Relaxed surfaces of Ca2GeZnLi2As4 (C2/m)

Miller indices refer to the conventional cell with roughly a = 14.6 Å, b = 8.4 Å, c = 6.9 Å, beta = 90.2°. A slab's termination, or an adsorbate's site, needn't be the most stable one. Unless it was free, the lattice is the bulk crystal's, which may come from another functional.

A (40-1) slab (32 As, 16 Ca, 8 Ge, 16 Li and 8 Zn atoms), relaxed in r2SCAN:
80
Lattice="8.2981 0 0 -4.1491 15.7485 0 0 0 26.5738" pbc="T T F"
Li 2.022 4.5 7.641
Li 6.276 4.5 7.641
Zn 4.149 12.185 8.036
Ge 0 12.287 7.998
As -2.052 13.575 7.995
As 2.052 13.575 7.995
As 4.149 5.656 8.232
As 0 5.815 8.348
Ca 2.128 7.888 8.513
Ca 6.17 7.888 8.513
As 0 10.026 8.515
Ca 0 15.703 8.529
Ca 0 0.035 8.614
As 2.131 2.135 8.565
As 6.168 2.135 8.565
As 4.149 9.931 8.756
Zn 0 3.386 9.342
Ge 4.149 3.439 9.336
Li -2.084 11.189 9.479
Li 2.084 11.189 9.479
Zn 4.149 6.193 10.712
Li -2.078 13.967 10.717
Li 2.078 13.967 10.717
Ge 0 6.145 10.763
As 2.031 7.465 11.421
As 6.267 7.465 11.421
As 0 15.244 11.49
As 4.149 15.291 11.503
Ca 2.074 1.737 11.605
Ca 6.224 1.737 11.605
Ca 0 9.587 11.732
Ca 4.149 9.609 11.689
As 0 3.919 11.811
As 4.149 3.852 11.766
As -2.012 11.742 12.006
As 2.012 11.742 12.006
Li 2.092 5.166 12.57
Li 6.206 5.166 12.57
Zn 4.149 12.969 12.631
Ge 0 13.058 12.646
Ge 0 0.008 13.927
Zn 4.149 0.098 13.943
Li 2.092 7.9 14.003
Li 6.206 7.9 14.003
As 2.012 1.324 14.568
As 6.287 1.324 14.568
Ca 0 3.48 14.842
As 0 9.148 14.763
As 4.149 9.215 14.807
Ca 4.149 3.458 14.885
Ca -2.074 11.329 14.969
Ca 2.074 11.329 14.969
As 0 13.524 15.071
As 4.149 13.571 15.084
As 2.031 5.602 15.152
As 6.267 5.602 15.152
Ge 0 6.921 15.811
Zn 4.149 6.874 15.862
Li -2.071 14.848 15.856
Li 2.071 14.848 15.856
Li 2.084 1.878 17.095
Li 6.214 1.878 17.095
Ge 4.149 9.628 17.237
Zn 0 9.681 17.232
As 4.149 3.136 17.818
As -2.131 10.932 18.009
As 2.131 10.932 18.009
Ca 0 13.032 17.96
Ca 4.149 13.112 18.045
As 0 3.04 18.058
Ca 2.128 5.179 18.06
Ca 6.17 5.179 18.06
As 0 7.252 18.225
As 4.149 7.411 18.342
Zn 4.149 0.882 18.537
Ge 0 0.779 18.576
As -2.097 15.241 18.579
As 2.097 15.241 18.579
Li -2.022 8.566 18.933
Li 2.022 8.566 18.933

A (001) slab (16 As, 8 Ca, 4 Ge, 8 Li and 4 Zn atoms), relaxed in r2SCAN:
40
Lattice="8.2981 0 0 -4.1491 7.3243 0 0 0 27.1857" pbc="T T F"
Li -1.965 5.895 7.402
Li 1.965 5.895 7.402
Ge 4.149 2.443 7.876
Zn 0 2.529 7.92
As 2.113 1.157 8.1
As 6.185 1.157 8.1
As 4.149 4.75 8.223
As 0 4.812 8.393
Ca 0 7.188 10.07
Ca 4.149 7.253 10.078
Ca -2.05 3.65 10.166
Ca 2.05 3.65 10.166
As -2.059 6.058 11.868
As 2.059 6.058 11.868
As 4.149 2.426 12.031
As 0 2.452 11.958
Li 2.066 1.165 12.744
Li 6.232 1.165 12.744
Ge 0 4.827 12.694
Zn 4.149 4.856 12.676
Li -2.083 5.981 14.442
Li 2.083 5.981 14.442
Zn 0 2.29 14.51
Ge 4.149 2.32 14.491
As 0 4.721 15.155
As 4.149 4.694 15.227
As 2.09 1.088 15.318
As 6.208 1.088 15.318
Ca 2.1 3.496 17.019
Ca 6.199 3.496 17.019
Ca 4.149 7.217 17.108
Ca 0 7.282 17.115
As 4.149 2.334 18.793
As 0 2.396 18.963
As -2.036 5.989 19.085
As 2.036 5.989 19.085
Zn 4.149 4.617 19.266
Ge 0 4.703 19.31
Li 2.184 1.251 19.784
Li 6.115 1.251 19.784

A (111) slab (24 As, 12 Ca, 6 Ge, 12 Li and 6 Zn atoms), relaxed in r2SCAN with the first 20 atoms held:
60
Lattice="8.4178 0 0 -4.1418 9.9931 0 0 0 28.5073" pbc="T T F"
As -2.312 7.424 12.524
As 2.021 7.501 12.57
Li -0.152 6.054 12.758
Ge 4.075 6.059 12.765
Ca -0.103 9.595 12.972
Ca 4.106 9.595 12.972
Ge -0.14 3.139 13.178
Li 4.087 3.144 13.186
As 1.914 1.696 13.374
As 6.247 1.773 13.42
As -0.211 4.816 14.973
As 4.026 4.954 15.027
Li 1.903 3.443 15.277
Zn 6.097 3.495 15.327
Ca -2.267 6.998 15.479
Ca 1.942 6.998 15.479
Zn 1.928 0.507 15.631
Li 6.122 0.559 15.68
As -0.143 9.041 15.93
As 4.094 9.179 15.984
As 2.113 2.643 7.481
As 6.112 2.705 7.454
Li -0.135 1.194 7.667
Ca -0.054 4.698 8.032
Ca 4.099 4.87 8.023
Ge 4.141 1.628 8.054
Li -0.08 8.344 8.094
Ge 4.198 8.231 8.175
As -2.162 6.833 8.3
As 2.063 6.988 8.307
As 4.09 0.115 9.98
As 4.121 9.963 9.955
Li -2.188 8.581 10.223
Zn 2.026 8.636 10.267
Ca 1.963 2.173 10.469
Ca 6.225 2.207 10.489
Zn -2.156 5.712 10.6
Li 2.007 5.768 10.662
As -0.093 4.254 10.926
As 4.138 4.397 10.966
As 1.789 2.201 17.502
As 6.071 2.309 17.542
Li 3.942 0.835 17.827
Ge -0.285 0.909 17.767
Ca -0.239 4.363 18.016
Ca 4 4.421 18.017
Ge -0.142 7.964 18.206
Li 3.963 7.966 18.206
As 1.849 6.526 18.442
As -2.202 6.625 18.528
Zn -2.428 8.701 19.843
As 3.908 9.894 20.022
As -0.201 9.566 20.125
Li 1.946 8.252 20.34
Zn 1.783 4.966 20.433
Ca 1.883 1.878 20.475
Ca 5.997 2.025 20.493
As 3.926 4.009 20.879
Li 6.121 5.372 20.871
As -0.238 3.882 20.966
